Relaxed crystal structures

Cr3AlC2 (P-6m2), no spin, relaxed in r2SCAN:
{"group": "P-6m2", "cell": {"a": 2.835, "c": 8.704}, "sites": [["Cr", "1a", 0, 0, 0], ["Cr", "2h", "1/3", "2/3", 0.2572], ["Al", "1b", 0, 0, 0.5], ["C", "2i", "2/3", "1/3", 0.1405]]}
